Relaxed surfaces of NbU3C4 (Pm-3m)

Miller indices refer to the conventional cell with roughly a = 4.8 Å. A slab's termination, or an adsorbate's site, needn't be the most stable one. Unless it was free, the lattice is the bulk crystal's, which may come from another functional.

A (100) slab with C2U4 beyond the crystal's formula (C18Nb4U16), relaxed in r2SCAN+rVV10:
38
Lattice="4.8177 0 0 0 9.6354 0 0 0 25.0554" pbc="T T F"
U 2.409 0.086 7.843
U 2.409 4.732 7.843
U 0 7.227 7.759
C 2.409 7.227 7.848
C 0 0.001 7.888
U 0 2.409 7.885
C 0 4.817 7.888
U 2.409 2.409 9.982
C 0 2.409 10.124
C 2.409 4.828 10.116
C 0 7.227 10.098
C 2.409 9.626 10.116
Nb 0 4.858 10.184
U 2.409 7.227 10.226
Nb 0 9.595 10.184
C 2.409 2.409 12.314
C 0 0 12.528
U 2.409 0 12.528
U 0 2.409 12.496
C 0 4.818 12.528
U 2.409 4.818 12.528
U 0 7.227 12.56
C 2.409 7.227 12.741
U 2.409 2.409 14.83
Nb 0 0.04 14.871
C 2.409 0.01 14.939
Nb 0 4.777 14.871
C 2.409 4.808 14.939
C 0 7.227 14.931
C 0 2.409 14.958
U 2.409 7.227 15.074
C 0 -0.001 17.168
C 2.409 2.409 17.208
C 0 4.819 17.168
U 2.409 4.904 17.212
U 0 7.227 17.17
U 2.409 9.55 17.212
U 0 2.409 17.296

A (100) slab with U2 beyond the crystal's formula (C8Nb2U8), relaxed in r2SCAN+rVV10:
18
Lattice="4.8177 0 0 0 4.8177 0 0 0 25.0554" pbc="T T F"
C 0 0 7.909
U 2.409 0 7.907
U 0 2.409 7.907
U 2.409 2.409 10.007
Nb 0 0 10.214
C 2.409 0 10.151
C 0 2.409 10.151
C 0 0 12.528
U 2.409 0 12.528
U 0 2.409 12.528
C 2.409 2.409 12.528
Nb 0 0 14.842
C 2.409 0 14.905
C 0 2.409 14.905
U 2.409 2.409 15.048
C 0 0 17.147
U 2.409 0 17.149
U 0 2.409 17.149
